Relaxed surfaces of Li3SbS4 (Pmn21)

Miller indices refer to the conventional cell with roughly a = 7.9 Å, b = 6.8 Å, c = 6.4 Å. A slab's termination, or an adsorbate's site, needn't be the most stable one. Unless it was free, the lattice is the bulk crystal's, which may come from another functional.

A (110) slab (12 Li, 16 S and 4 Sb atoms), relaxed in r2SCAN+rVV10:
32
Lattice="6.3847 0 0 0 10.4523 0 0 0 23.6432" pbc="T T F"
S 0.765 9.84 7.057
S 3.949 7.265 7.52
Li 3.115 9.521 7.48
Li 6.302 7.73 7.758
S 0.753 2.968 8.332
Li 3.131 2.987 8.53
Sb 0.06 0.799 8.774
S 4.075 0.822 8.791
S 0.874 6.603 9.609
Sb 3.225 6.662 9.651
S 4.01 4.506 10.14
Li 0.067 4.407 10.151
S 0.802 0.029 10.877
Li 3.246 10.442 10.921
Li 0.07 8.147 11.287
S 4.006 8.157 11.278
S 0.814 3.739 12.365
Li 3.262 3.748 12.356
Li 0.054 1.454 12.722
S 3.994 1.415 12.766
S 0.818 7.39 13.504
Li 3.26 7.489 13.493
Sb 0.032 5.233 13.992
S 4.066 5.293 14.034
S 0.883 0.622 14.852
Sb 3.253 0.645 14.869
Li 6.323 8.908 15.113
S 3.945 8.928 15.311
Li 3.109 4.166 15.885
S 0.757 4.63 16.123
Li 6.308 2.374 16.163
S 3.958 2.056 16.586

A (101) slab (18 Li, 24 S and 6 Sb atoms), relaxed in r2SCAN+rVV10 with the first 22 atoms held:
48
Lattice="6.8174 0 0 0 10.1755 0 0 0 29.1943" pbc="T T F"
S 2.275 1.006 11.392
S 4.542 6.094 11.392
Li 1.063 3.053 12.111
Li 5.754 8.141 12.111
S 5.592 2.555 12.729
S 1.226 7.643 12.729
Li 4.589 4.64 13.347
Li 2.228 9.728 13.347
S 2.275 4.191 13.959
S 4.542 9.279 13.959
Sb 5.647 1.083 14.556
Sb 1.17 6.171 14.556
S 1.032 0.586 15.173
S 5.785 5.674 15.173
Li 2.228 2.59 15.794
Li 4.589 7.678 15.794
S 4.542 2.087 16.363
S 2.275 7.175 16.363
Li 5.754 4.135 17.083
Li 1.063 9.222 17.083
S 1.226 3.637 17.7
S 5.592 8.725 17.7
S 1.264 1.285 7.662
S 5.544 6.335 7.666
Li 5.779 1.37 8.162
Li 2.14 3.321 8.544
Li 4.596 8.044 8.945
S 2.222 8.061 8.963
S 4.439 3.043 9.115
Sb 5.614 5.053 9.542
Sb 1.303 10.086 9.548
S 5.813 9.763 10.073
S 0.986 4.514 10.218
Li 2.192 6.519 10.823
Li 4.565 1.471 10.93
Li 2.129 5.753 18.232
Li 4.806 0.712 18.381
S 2.462 0.273 18.83
S 4.488 5.199 18.885
Sb 5.567 7.22 19.52
Sb 1.344 2.207 19.571
S 0.999 6.907 20.115
S 6.078 1.492 20.32
Li 4.729 3.364 20.486
Li 2.304 8.876 20.573
Li 2.893 5.601 21.004
S 2.505 3.182 21.351
S 4.287 7.749 21.387

A (010) slab (12 Li, 16 S and 4 Sb atoms), relaxed in r2SCAN+rVV10:
32
Lattice="6.3847 0 0 0 7.9231 0 0 0 25.6481" pbc="T T F"
S 3.915 2.04 7.035
S 3.915 5.883 7.035
Li 6.255 1.977 7.462
Li 6.255 5.946 7.462
S 0.87 3.962 8.211
Sb 3.236 3.962 8.163
Li 3.296 0 8.314
S 0.819 0 8.416
S 4.018 3.962 10.389
Li 0.077 3.962 10.499
Sb 0.021 0 10.628
S 4.063 0 10.639
Li 3.242 2.034 11.604
Li 3.242 5.889 11.604
S 0.805 1.916 11.718
S 0.805 6.007 11.718
S 3.997 2.045 13.93
S 3.997 5.878 13.93
Li 0.05 1.927 14.045
Li 0.05 5.996 14.045
S 0.871 3.962 15.009
Sb 3.214 3.962 15.021
Li 3.27 0 15.149
S 0.826 0 15.259
S 4.011 3.962 17.233
Li 0.104 3.962 17.334
S 4.062 0 17.437
Sb 0.043 0 17.485
Li 3.063 1.985 18.186
Li 3.063 5.938 18.186
S 0.722 1.922 18.613
S 0.722 6.001 18.613

A (001) slab (12 Li, 16 S and 4 Sb atoms), relaxed in r2SCAN+rVV10 with the first 8 atoms held:
32
Lattice="6.8174 0 0 0 7.9231 0 0 0 26.9959" pbc="T T F"
Sb 1.17 0 12.678
Li 4.589 1.951 12.697
Li 1.063 3.962 12.732
Li 4.589 5.972 12.697
S 5.785 0 13.471
S 2.275 1.916 13.456
S 5.592 3.962 13.525
S 2.275 6.007 13.456
S 5.714 3.962 7.113
Sb 5.668 3.962 9.341
Li 5.686 0 9.783
Li 2.272 2.092 9.753
Li 2.272 5.832 9.753
S 1.225 0 10.319
S 4.569 2.059 10.284
S 1.005 3.962 10.35
S 4.569 5.864 10.284
Li 5.785 0 15.936
Li 2.224 1.979 15.891
Sb 5.652 3.962 15.861
Li 2.224 5.944 15.891
S 1.044 3.962 16.632
S 1.232 0 16.749
S 4.547 2.054 16.664
S 4.547 5.869 16.664
Li 1.433 3.962 19.011
Sb 1.168 0 19.124
Li 4.449 1.687 19.051
Li 4.449 6.236 19.051
S 2.252 1.903 19.945
S 2.252 6.02 19.945
S 5.812 0 19.973
